Relaxed structures from a DFT study of H on N's site at the threading mixed (a+c) dislocation in GaN (P63mc)

They can include metastable forms and reference structures, such as a clean host or a free molecule. Learned potentials proposed many of the starting structures, and made any amorphous part.

The defect in the dipole's cell (Ga336HN335, charge -2), relaxed in r2SCAN:
672
Lattice="19.2073 -19.3712 2.4399 18.9034 19.3712 -3.2153 0 0 10.3674" pbc="T T T"
N 13.853 11.954 -1.956
N 21.746 9.207 -1.761
N 17.044 11.961 -1.759
N 23.382 11.987 -1.771
N 20.233 11.97 -1.703
N 15.708 14.806 -1.624
N 18.851 14.753 -1.57
N 21.994 14.755 -1.59
Ga 28.061 7.438 -1.538
Ga 13.747 10.108 -1.429
Ga 26.477 10.155 -1.378
N 20.676 17.536 -1.378
N 17.506 17.565 -1.362
Ga 15.331 7.268 -1.326
Ga 26.63 4.707 -1.191
Ga 24.933 7.417 -1.225
Ga 16.944 10.098 -1.195
Ga 23.332 10.151 -1.169
Ga 15.433 12.929 -1.159
Ga 24.974 12.911 -1.169
Ga 18.573 7.338 -1.115
Ga 21.777 7.383 -1.089
Ga 20.154 10.123 -1.109
Ga 23.507 4.652 -0.989
Ga 18.64 12.889 -1.044
Ga 21.823 12.902 -1.047
Ga 20.335 4.609 -0.935
Ga 17.277 15.679 -0.884
Ga 20.437 15.668 -0.874
Ga 32.191 1.202 -0.666
Ga 22.266 1.873 -0.703
Ga 19.116 18.445 -0.658
Ga 35.343 0.946 -0.61
N 32.582 4.771 -0.398
N 7.097 4.651 -0.263
Ga 12.847 0.541 -0.131
Ga 34.169 3.746 -0.134
N 10.372 4.582 -0.086
Ga 9.89 0.846 0.043
N 8.88 7.409 -0.038
Ga 3.588 0.921 0.079
Ga 6.748 0.918 0.06
N 29.568 4.793 0.216
N 10.555 10.219 0.161
Ga 16.774 -3.802 0.289
Ga 5.461 3.703 0.279
N 12.142 7.314 0.278
Ga 8.669 3.674 0.351
N 27.999 7.467 0.402
N 13.756 4.392 0.451
Ga 7.228 6.485 0.466
N 13.782 10.12 0.541
N 31.924 -4.588 0.634
Ga 11.94 3.582 0.583
N 15.359 7.252 0.645
N 26.431 10.18 0.566
N 12.211 -4.779 0.719
Ga 31.2 4.061 0.682
Ga 10.442 6.426 0.677
N 24.908 7.418 0.72
Ga 15.403 -6.597 0.814
N 26.598 4.695 0.75
N 18.587 7.318 0.846
N 16.962 10.097 0.77
N 20.151 10.126 0.848
N 23.308 10.163 0.781
N 15.453 12.939 0.812
N 24.93 12.945 0.78
N 10.663 -7.446 0.876
N 17.125 4.492 0.928
Ga 29.624 6.592 0.851
N 21.773 7.374 0.864
N 18.636 12.907 0.916
N 21.798 12.925 0.906
N 28.626 2.011 1.039
N 20.353 4.58 1.024
N 23.507 4.636 0.961
Ga 12.112 9.21 0.951
Ga 28.041 9.264 1.044
Ga 31.502 -6.324 1.054
N 33.527 -1.716 1.08
N 25.424 1.919 1.147
Ga 13.692 6.29 1.071
N 17.258 15.723 1.073
N 20.405 15.707 1.08
N 7.58 -7.394 1.238
Ga 13.85 -4.062 1.176
N 30.29 -0.529 1.233
Ga 12.292 -6.591 1.325
N 9.249 -4.672 1.271
N 27.181 -0.734 1.344
N 32.232 1.307 1.275
N 15.986 1.648 1.334
N 19.136 1.782 1.297
N 22.284 1.846 1.251
Ga 28.206 3.837 1.329
Ga 26.519 6.529 1.275
Ga 15.322 9.145 1.275
Ga 24.905 9.243 1.335
Ga 13.777 12.005 1.268
N 19.089 18.492 1.296
N 35.369 1.01 1.35
Ga 16.974 6.385 1.43
Ga 10.713 -9.251 1.485
N 6.202 -4.612 1.516
Ga 33.285 -3.647 1.495
N 24.138 -0.897 1.496
Ga 20.205 6.445 1.548
Ga 23.383 6.484 1.494
Ga 18.547 9.186 1.453
Ga 21.747 9.22 1.471
Ga 16.998 11.962 1.46
Ga 20.208 11.967 1.525
Ga 23.379 11.985 1.464
N 11.206 -1.988 1.561
N 21.015 -0.955 1.589
Ga 15.565 3.526 1.567
Ga 25.122 3.759 1.607
Ga 21.963 14.743 1.643
Ga 15.601 14.777 1.606
N 28.999 -3.385 1.699
N 8.078 -1.85 1.698
N 14.745 -1.367 1.685
N 17.862 -1.052 1.686
Ga 18.796 3.652 1.722
Ga 21.985 3.705 1.72
Ga 18.796 14.737 1.659
Ga 9.189 -6.511 1.78
Ga 10.848 -3.826 1.85
N 22.92 -3.703 1.843
N 25.995 -3.637 1.774
N 4.93 -1.831 1.79
Ga 35.158 -0.885 1.804
Ga 32.094 -0.666 1.829
N 12.824 0.572 1.8
Ga 27.078 1.1 1.837
N 34.151 3.841 1.802
Ga 20.643 17.512 1.849
Ga 28.843 -1.52 1.939
Ga 23.919 0.969 1.937
Ga 30.338 1.4 1.902
Ga 17.474 17.525 1.862
N 19.817 -3.748 1.964
N 3.617 0.945 2.034
N 6.774 0.944 2.014
N 9.902 0.886 1.994
Ga 20.768 0.917 2.018
N 23.084 -14.723 2.134
N 21.603 -6.495 2.135
N 24.791 -6.461 2.09
Ga 7.797 -3.709 2.148
Ga 17.64 0.837 2.073
Ga 33.841 1.979 2.111
N 19.911 -14.73 2.196
N 23.271 -9.233 2.23
N 28.034 -6.406 2.227
N 16.747 -3.884 2.224
Ga 25.777 -1.757 2.185
Ga 14.645 0.582 2.236
N 5.487 3.726 2.237
N 21.639 -11.987 2.262
N 24.84 -11.964 2.252
N 20.094 -9.26 2.333
N 26.495 -9.196 2.304
N 18.466 -6.547 2.339
Ga 4.679 -3.691 2.288
Ga 22.644 -1.833 2.282
N 8.697 3.706 2.314
N 16.787 -14.679 2.377
N 18.482 -11.985 2.42
Ga 27.636 -4.513 2.426
Ga 19.509 -1.882 2.386
Ga 12.872 -1.391 2.397
Ga 9.716 -0.999 2.393
N 7.25 6.501 2.427
Ga 16.367 -2.039 2.508
Ga 3.378 -0.922 2.526
Ga 6.543 -0.926 2.473
N 11.964 3.602 2.537
N 31.082 3.778 2.495
Ga 19.624 -18.46 2.557
N 16.945 -9.269 2.6
Ga 21.427 -4.629 2.623
Ga 24.534 -4.584 2.554
N 10.475 6.439 2.643
Ga 21.49 -15.687 2.737
N 15.349 -11.949 2.737
Ga 11.564 1.709 2.723
Ga 8.395 1.827 2.743
Ga 5.228 1.857 2.733
Ga 18.345 -15.694 2.842
Ga 23.23 -7.374 2.788
Ga 26.448 -7.312 2.846
N 15.344 -6.57 2.753
Ga 18.36 -4.693 2.82
Ga 2.06 1.845 2.758
Ga 32.69 4.673 2.848
N 29.561 6.538 2.788
Ga 20.073 -12.93 2.936
Ga 23.238 -12.903 2.853
Ga 21.705 -10.158 2.916
Ga 24.889 -10.114 2.896
Ga 20.083 -7.422 2.913
N 12.139 9.199 2.924
N 13.801 -9.25 2.996
N 31.469 -6.365 3.001
N 13.729 -3.783 2.994
Ga 7.114 4.63 2.958
N 13.748 6.293 3.049
N 27.992 9.238 2.984
Ga 18.559 -10.179 3.1
Ga 28.11 -10.086 3.057
Ga 10.37 4.546 3.126
Ga 16.947 -12.91 3.166
N 12.221 -11.905 3.177
Ga 16.971 -7.454 3.212
Ga 29.77 -7.248 3.235
N 26.465 6.487 3.218
Ga 8.868 7.409 3.177
N 15.367 9.128 3.244
N 13.846 11.971 3.23
N 12.229 -6.533 3.265
Ga 15.313 -4.734 3.311
N 28.109 3.746 3.267
N 24.88 9.227 3.281
Ga 15.425 -10.16 3.432
N 10.657 -9.213 3.427
N 33.318 -3.548 3.441
N 17.006 6.362 3.395
N 23.353 6.452 3.443
N 18.571 9.175 3.412
N 21.746 9.208 3.423
Ga 10.515 10.248 3.369
N 17.043 11.961 3.425
N 23.381 11.987 3.413
N 15.54 3.518 3.518
Ga 29.713 4.735 3.465
N 20.201 6.42 3.504
Ga 12.093 7.312 3.486
N 20.232 11.97 3.481
Ga 13.846 -12.822 3.577
N 25.063 3.703 3.553
Ga 28.061 7.439 3.646
N 15.687 14.802 3.562
N 18.844 14.753 3.616
N 21.991 14.755 3.594
Ga 13.85 -7.458 3.657
N 9.129 -6.467 3.723
N 18.767 3.617 3.681
N 21.942 3.662 3.674
Ga 13.78 4.425 3.681
N 10.75 -3.741 3.784
Ga 29.473 -3.427 3.832
N 35.151 -0.829 3.758
N 32.108 -0.634 3.771
N 27.034 1.029 3.796
N 30.29 1.32 3.848
Ga 13.743 10.118 3.757
Ga 26.477 10.155 3.806
N 20.676 17.535 3.806
N 17.507 17.562 3.821
Ga 12.283 -10.122 3.853
N 28.85 -1.557 3.887
N 23.863 0.917 3.893
Ga 15.329 7.271 3.858
Ga 12.361 -4.734 3.966
Ga 31.624 -4.435 3.962
N 17.596 0.791 4.023
N 20.719 0.865 3.971
Ga 26.631 4.708 3.994
Ga 24.933 7.417 3.959
Ga 16.943 10.098 3.99
Ga 23.331 10.151 4.015
Ga 15.432 12.925 4.03
Ga 24.974 12.911 4.015
Ga 10.729 -7.427 4.121
N 7.732 -3.658 4.093
N 25.744 -1.817 4.139
N 33.844 2.059 4.065
Ga 17.091 4.547 4.143
Ga 18.573 7.338 4.069
Ga 21.777 7.383 4.095
Ga 20.153 10.123 4.075
Ga 18.639 12.888 4.141
Ga 21.822 12.902 4.137
N 4.63 -3.649 4.238
N 22.599 -1.886 4.235
N 14.608 0.549 4.169
Ga 20.335 4.61 4.249
Ga 23.508 4.652 4.197
N 19.46 -1.94 4.34
Ga 33.508 -1.783 4.304
N 12.821 -1.325 4.332
Ga 28.593 2.064 4.269
Ga 17.264 15.677 4.303
Ga 20.433 15.668 4.311
N 27.823 -4.472 4.442
N 6.49 -0.878 4.429
N 9.66 -0.947 4.352
Ga 25.419 1.934 4.379
N 19.653 -18.424 4.514
Ga 7.605 -7.394 4.48
Ga 9.278 -4.697 4.516
N 24.566 -4.61 4.507
N 16.366 -2.12 4.457
N 3.336 -0.878 4.48
Ga 30.302 -0.578 4.515
Ga 32.197 1.203 4.51
Ga 19.118 1.826 4.523
Ga 22.27 1.873 4.48
Ga 19.115 18.443 4.527
N 21.391 -4.671 4.573
Ga 27.27 -0.766 4.609
Ga 35.347 0.946 4.575
Ga 15.971 1.724 4.557
N 21.512 -15.662 4.691
N 23.211 -7.387 4.743
Ga 24.155 -0.873 4.725
N 11.503 1.789 4.68
N 2.019 1.888 4.712
N 5.188 1.898 4.688
N 8.358 1.874 4.699
N 18.357 -15.656 4.792
N 23.25 -12.886 4.808
N 26.467 -7.305 4.809
N 18.284 -4.752 4.763
Ga 6.192 -4.626 4.753
Ga 11.155 -2.075 4.796
Ga 21.013 -0.92 4.818
N 32.582 4.77 4.786
N 20.069 -12.91 4.886
N 21.691 -10.155 4.868
N 24.899 -10.106 4.855
N 20.036 -7.441 4.861
Ga 8.046 -1.882 4.925
Ga 14.723 -1.284 4.924
Ga 17.853 -0.991 4.909
N 7.097 4.653 4.92
N 18.524 -10.177 5.044
N 28.132 -10.093 5.023
Ga 26.176 -3.609 4.991
Ga 4.899 -1.852 5.019
Ga 34.172 3.749 5.049
N 16.922 -12.881 5.108
Ga 22.959 -3.669 5.074
Ga 12.848 0.541 5.053
N 10.371 4.583 5.098
N 8.88 7.412 5.145
N 16.901 -7.484 5.154
N 29.764 -7.253 5.202
N 15.193 -4.825 5.247
Ga 19.828 -3.71 5.199
Ga 9.891 0.846 5.227
Ga 6.749 0.918 5.244
Ga 18.099 -17.524 5.263
Ga 24.804 -6.414 5.312
Ga 3.589 0.922 5.263
N 10.554 10.224 5.345
Ga 19.962 -14.766 5.43
Ga 23.12 -14.746 5.363
N 15.371 -10.172 5.372
Ga 21.618 -6.464 5.366
Ga 28.085 -6.27 5.421
N 29.566 4.785 5.403
N 13.783 -12.849 5.516
Ga 21.672 -11.993 5.494
Ga 24.856 -11.958 5.477
Ga 23.287 -9.208 5.459
Ga 26.502 -9.149 5.52
Ga 16.778 -3.802 5.472
Ga 5.461 3.704 5.463
Ga 8.669 3.675 5.535
N 12.141 7.316 5.461
Ga 16.863 -14.732 5.617
Ga 20.126 -9.247 5.57
N 13.775 -7.492 5.597
Ga 18.494 -6.518 5.579
N 13.756 4.393 5.634
N 27.999 7.463 5.586
Ga 18.536 -12.003 5.659
Ga 7.229 6.487 5.65
N 13.779 10.129 5.724
N 26.431 10.178 5.75
N 12.22 -10.147 5.792
Ga 16.996 -9.279 5.841
N 31.827 -4.538 5.837
Ga 11.94 3.583 5.767
N 15.358 7.255 5.828
N 12.212 -4.779 5.903
Ga 31.2 4.057 5.866
N 26.604 4.683 5.936
Ga 10.443 6.427 5.86
N 24.91 7.414 5.904
Ga 15.418 -11.986 5.978
Ga 15.404 -6.597 5.998
Ga 29.622 6.587 6.035
N 18.587 7.318 6.03
N 21.776 7.372 6.048
N 16.96 10.101 5.954
N 20.151 10.126 6.032
N 23.309 10.162 5.965
N 15.446 12.944 5.998
N 24.93 12.944 5.964
N 10.663 -7.445 6.06
N 17.126 4.493 6.112
N 23.515 4.628 6.146
Ga 12.113 9.213 6.132
N 18.633 12.908 6.1
N 21.797 12.925 6.09
Ga 13.859 -9.283 6.239
Ga 31.479 -6.308 6.23
N 28.637 1.983 6.225
N 20.355 4.578 6.208
Ga 28.041 9.262 6.228
N 33.536 -1.725 6.258
N 25.446 1.891 6.335
Ga 13.692 6.292 6.254
N 17.237 15.722 6.257
N 20.398 15.706 6.264
Ga 12.29 -11.948 6.42
N 7.58 -7.394 6.422
Ga 13.851 -4.062 6.359
N 22.293 1.842 6.436
Ga 12.293 -6.591 6.509
N 9.248 -4.672 6.455
N 30.288 -0.66 6.45
N 35.361 1.006 6.535
N 32.209 1.268 6.455
N 15.988 1.647 6.518
N 19.139 1.782 6.481
Ga 28.21 3.816 6.516
Ga 26.521 6.521 6.458
Ga 15.319 9.15 6.458
Ga 24.906 9.241 6.518
Ga 13.765 12.022 6.451
N 19.085 18.491 6.481
N 27.263 -0.822 6.561
Ga 16.973 6.386 6.613
Ga 18.546 9.187 6.636
Ga 16.993 11.967 6.645
Ga 23.378 11.985 6.648
Ga 10.713 -9.251 6.669
N 6.201 -4.612 6.7
Ga 33.253 -3.652 6.679
N 11.206 -1.988 6.745
N 24.16 -0.907 6.678
Ga 20.206 6.444 6.731
Ga 23.386 6.479 6.677
Ga 21.747 9.219 6.654
Ga 20.206 11.968 6.709
N 21.026 -0.957 6.772
Ga 15.567 3.525 6.751
Ga 25.131 3.742 6.79
Ga 18.783 14.739 6.841
Ga 21.959 14.743 6.825
Ga 15.559 14.786 6.789
N 8.078 -1.85 6.881
N 14.747 -1.366 6.869
N 17.868 -1.052 6.869
Ga 18.798 3.652 6.905
Ga 21.989 3.701 6.904
Ga 9.189 -6.511 6.964
Ga 10.848 -3.826 7.034
N 22.955 -3.702 7.026
N 26.107 -3.664 6.965
H 28.827 -3.373 7.042
N 4.93 -1.831 6.974
Ga 35.159 -0.89 6.989
Ga 32.107 -0.695 7.022
N 12.825 0.572 6.983
Ga 27.102 1.051 7.018
N 34.144 3.83 6.985
Ga 17.468 17.523 7.046
Ga 20.64 17.512 7.033
N 19.832 -3.748 7.148
Ga 23.927 0.961 7.123
Ga 30.329 1.366 7.085
N 18.062 -17.468 7.218
N 3.616 0.945 7.218
N 6.773 0.943 7.198
N 9.903 0.885 7.178
Ga 20.773 0.915 7.201
N 23.086 -14.72 7.317
N 21.612 -6.493 7.318
N 24.804 -6.461 7.272
Ga 7.797 -3.709 7.332
Ga 28.888 -1.647 7.254
Ga 17.643 0.836 7.256
Ga 33.824 1.967 7.293
N 19.912 -14.729 7.38
N 21.64 -11.985 7.445
N 24.844 -11.957 7.435
N 23.275 -9.228 7.414
N 28.08 -6.342 7.406
N 16.753 -3.884 7.408
Ga 25.786 -1.784 7.364
Ga 14.646 0.582 7.42
N 5.486 3.724 7.421
N 20.097 -9.257 7.517
N 26.51 -9.178 7.484
N 18.47 -6.546 7.522
Ga 4.678 -3.691 7.472
Ga 22.655 -1.834 7.466
N 8.697 3.705 7.497
N 16.79 -14.677 7.561
N 18.483 -11.983 7.604
Ga 19.515 -1.883 7.569
Ga 12.873 -1.392 7.58
Ga 9.716 -1 7.577
N 7.248 6.497 7.611
Ga 19.626 -18.459 7.742
Ga 24.578 -4.584 7.721
Ga 16.371 -2.039 7.691
Ga 3.377 -0.922 7.71
Ga 6.543 -0.926 7.657
N 11.965 3.6 7.72
N 31.086 3.773 7.679
N 16.946 -9.268 7.783
Ga 21.446 -4.627 7.804
Ga 27.709 -4.494 7.797
N 10.475 6.435 7.826
Ga 21.491 -15.686 7.921
N 15.349 -11.948 7.921
N 15.346 -6.569 7.936
Ga 11.564 1.707 7.906
Ga 2.058 1.843 7.942
Ga 8.395 1.826 7.926
Ga 5.227 1.856 7.917
Ga 18.347 -15.693 8.026
Ga 23.241 -12.9 8.036
Ga 23.239 -7.37 7.973
Ga 26.469 -7.291 8.01
Ga 18.368 -4.691 8.002
Ga 32.69 4.672 8.032
N 29.561 6.536 7.972
Ga 20.075 -12.928 8.119
Ga 21.708 -10.156 8.1
Ga 24.897 -10.104 8.076
Ga 20.088 -7.419 8.096
Ga 7.113 4.627 8.141
N 12.14 9.191 8.107
Ga 28.113 -10.083 8.241
N 13.801 -9.251 8.18
N 31.456 -6.348 8.179
N 13.731 -3.783 8.176
N 13.749 6.291 8.233
N 27.992 9.237 8.168
Ga 18.561 -10.178 8.283
Ga 10.37 4.543 8.31
Ga 16.948 -12.908 8.35
N 12.22 -11.907 8.361
Ga 16.973 -7.453 8.395
Ga 29.779 -7.243 8.422
N 12.229 -6.533 8.448
N 26.465 6.486 8.401
Ga 8.867 7.403 8.361
N 15.37 9.123 8.426
Ga 15.316 -4.733 8.494
N 28.109 3.741 8.452
N 24.88 9.227 8.464
Ga 15.426 -10.159 8.615
N 10.657 -9.215 8.61
N 33.26 -3.54 8.622
Ga 29.713 4.732 8.647
N 17.007 6.36 8.578
N 23.353 6.451 8.626
N 18.572 9.175 8.596
Ga 10.518 10.234 8.555
N 15.54 3.517 8.702
N 25.062 3.701 8.734
N 20.201 6.419 8.687
Ga 12.093 7.307 8.669
Ga 13.846 -12.822 8.76
Ga 13.851 -7.458 8.841
N 9.129 -6.468 8.907
N 35.144 -0.83 8.943
N 18.767 3.616 8.865
N 21.941 3.661 8.857
Ga 13.78 4.423 8.864
Ga 12.282 -10.124 9.037
N 10.751 -3.742 8.968
N 32.104 -0.63 8.959
N 27.023 1.026 8.965
N 30.27 1.306 9.013
Ga 12.363 -4.734 9.15
N 23.857 0.913 9.076
Ga 31.503 -4.388 9.164
N 28.832 -1.663 9.183
N 17.594 0.79 9.206
N 20.715 0.864 9.153
N 33.838 2.056 9.244
Ga 10.729 -7.427 9.305
N 7.731 -3.659 9.277
N 25.717 -1.831 9.313
Ga 17.091 4.546 9.326
N 4.628 -3.65 9.421
N 22.587 -1.889 9.418
N 14.607 0.549 9.353
N 19.453 -1.942 9.522
Ga 33.497 -1.784 9.49
N 12.82 -1.325 9.515
N 9.659 -0.948 9.536
Ga 28.583 2.061 9.455
N 16.363 -2.121 9.64
N 6.489 -0.879 9.612
Ga 25.412 1.935 9.56
N 19.65 -18.425 9.698
Ga 7.605 -7.395 9.664
Ga 9.278 -4.698 9.7
N 24.519 -4.63 9.672
N 27.696 -4.55 9.717
N 3.334 -0.879 9.664
Ga 30.288 -0.578 9.679
Ga 15.97 1.724 9.74
Ga 19.116 1.826 9.707
N 21.373 -4.677 9.752
Ga 27.236 -0.756 9.783
N 21.51 -15.664 9.874
N 23.201 -7.395 9.928
N 18.277 -4.755 9.945
Ga 6.19 -4.627 9.937
Ga 24.14 -0.874 9.913
N 11.503 1.789 9.863
N 2.017 1.887 9.896
N 5.188 1.897 9.872
N 8.358 1.874 9.882
N 18.354 -15.658 9.976
N 23.246 -12.89 9.991
N 24.89 -10.118 10.035
N 20.031 -7.445 10.044
N 26.439 -7.342 9.976
Ga 11.154 -2.075 9.979
Ga 21.005 -0.92 10.002
N 20.067 -12.913 10.069
N 21.687 -10.159 10.051
Ga 29.337 -3.506 10.12
Ga 8.046 -1.882 10.109
Ga 14.721 -1.284 10.107
Ga 17.85 -0.991 10.093
N 18.522 -10.18 10.228
N 28.129 -10.099 10.209
Ga 26.073 -3.607 10.203
Ga 4.898 -1.852 10.203
N 16.919 -12.886 10.292
N 16.898 -7.486 10.338
Ga 22.932 -3.675 10.257
Ga 18.094 -17.526 10.446
N 29.759 -7.267 10.388
N 15.19 -4.826 10.43
Ga 19.818 -3.711 10.383
Ga 23.118 -14.749 10.546
Ga 21.611 -6.467 10.55
Ga 24.791 -6.424 10.495
Ga 19.96 -14.768 10.614
N 15.37 -10.173 10.556
Ga 23.282 -9.215 10.643
Ga 28.039 -6.377 10.637
N 13.783 -12.85 10.699
Ga 21.67 -11.996 10.678
Ga 24.852 -11.967 10.66
Ga 26.488 -9.174 10.706
Ga 16.858 -14.738 10.8
Ga 18.533 -12.006 10.843
Ga 20.123 -9.25 10.753
N 13.774 -7.493 10.78
Ga 18.491 -6.519 10.763
N 12.22 -10.148 10.975
Ga 16.994 -9.28 11.025
Ga 15.417 -11.987 11.162
Ga 13.859 -9.284 11.423
Ga 12.29 -11.949 11.604
N 18.059 -17.469 12.401
